Relaxed crystal structures

SnGe (Pmma), relaxed in r2SCAN:
{"group": "Pmma", "cell": {"a": 4.312, "b": 4.338, "c": 6.175}, "sites": [["Ge", "2e", 0.25, 0, 0.1094], ["Sn", "2f", 0.25, 0.5, 0.3572]]}

SnGe (Pnnm), relaxed in r2SCAN:
{"group": "Pnnm", "cell": {"a": 8.652, "b": 6.143, "c": 4.332}, "sites": [["Ge", "4g", 0.1203, 0.8932, 0], ["Sn", "4g", 0.3707, 0.1431, 0]]}

SnGe (C2/m), relaxed in r2SCAN:
{"group": "C2/m", "cell": {"a": 14.311, "b": 4.334, "c": 7.521, "beta": 99.69}, "sites": [["Ge", "4i", 0.0881, 0, 0.0233], ["Ge", "4i", 0.1527, 0, 0.7389], ["Sn", "4i", 0.3411, 0, 0.7973], ["Sn", "4i", 0.4004, 0, 0.456]]}

SnGe (P21/m), relaxed in r2SCAN:
{"group": "P2_1/m", "cell": {"a": 8.682, "b": 4.325, "c": 6.122, "beta": 89.79}, "sites": [["Ge", "2e", 0.9973, 0.25, 0.1107], ["Ge", "2e", 0.771, 0.25, 0.356], ["Sn", "2e", 0.2312, 0.25, 0.3922], ["Sn", "2e", 0.5063, 0.25, 0.1426]]}

SnGe (P21/m), relaxed in r2SCANh:
{"group": "P2_1/m", "cell": {"a": 8.652, "b": 4.312, "c": 6.099, "beta": 89.81}, "sites": [["Ge", "2e", 0.9971, 0.25, 0.1109], ["Ge", "2e", 0.7706, 0.25, 0.3563], ["Sn", "2e", 0.2315, 0.25, 0.3921], ["Sn", "2e", 0.5062, 0.25, 0.1422]]}

BaSrGe4 (P-3m1), relaxed in r2SCAN:
{"group": "P-3m1", "cell": {"a": 4.184, "c": 10.512}, "sites": [["Sr", "1a", 0, 0, 0], ["Ba", "1b", 0, 0, 0.5], ["Ge", "2d", "1/3", "2/3", 0.1969], ["Ge", "2d", "1/3", "2/3", 0.7125]]}

LiGe (R-3m), relaxed in r2SCAN:
{"group": "R-3m", "cell": {"a": 4.073, "c": 15.077}, "sites": [["Ge", "6c", 0, 0, 0.2028], ["Li", "6c", 0, 0, 0.3879]]}

SrGe2 (R-3m), relaxed in r2SCAN:
{"group": "R-3m", "cell": {"a": 4.065, "c": 16.717}, "sites": [["Sr", "3a", 0, 0, 0], ["Ge", "6c", 0, 0, 0.1988]]}

SrGe4 (R-3m), relaxed in r2SCAN:
{"group": "R-3m", "cell": {"a": 4.049, "c": 26.011}, "sites": [["Sr", "3a", 0, 0, 0], ["Ge", "6c", 0, 0, 0.2492], ["Ge", "6c", 0, 0, 0.4525]]}
